Relaxed structures from a DFT study of ScP (Fm-3m)

They can include metastable forms and reference structures, such as a clean host or a free molecule. Learned potentials proposed many of the starting structures, and made any amorphous part.

A crystal (1 P and 1 Sc atoms), relaxed in rev-vdW-DF2:
2
Lattice="0 2.6446 2.6446 2.6446 0 2.6446 2.6446 2.6446 0" pbc="T T T"
Sc 0 0 0
P 2.645 2.645 2.645
